Relaxed crystal structures

K2MgTiO4 (P2/m), relaxed in HSE06:
{"group": "P2/m", "cell": {"a": 5.356, "b": 3.084, "c": 6.288, "beta": 106.53}, "sites": [["Ti", "1a", 0, 0, 0], ["Mg", "1e", 0.5, 0.5, 0], ["K", "1f", 0, 0.5, 0.5], ["K", "1g", 0.5, 0, 0.5], ["O", "2m", 0.7484, 0, 0.1689], ["O", "2n", 0.2076, 0.5, 0.1754]]}

KAsO2 (Ama2), relaxed in HSE06:
{"group": "Ama2", "cell": {"a": 5.401, "b": 7.972, "c": 6.799}, "sites": [["As", "4b", 0.25, 0.1042, 0.122], ["O", "4a", 0, 0, -0.0146], ["O", "4b", 0.25, 0.2918, 0.0072], ["K", "4b", 0.25, 0.6281, 0.1237]]}

KBO2 (R-3m), relaxed in HSE06:
{"group": "R-3m", "cell": {"a": 4.055, "c": 16.459}, "sites": [["K", "3a", 0, 0, 0], ["B", "3b", 0, 0, 0.5], ["O", "6c", 0, 0, 0.4237]]}
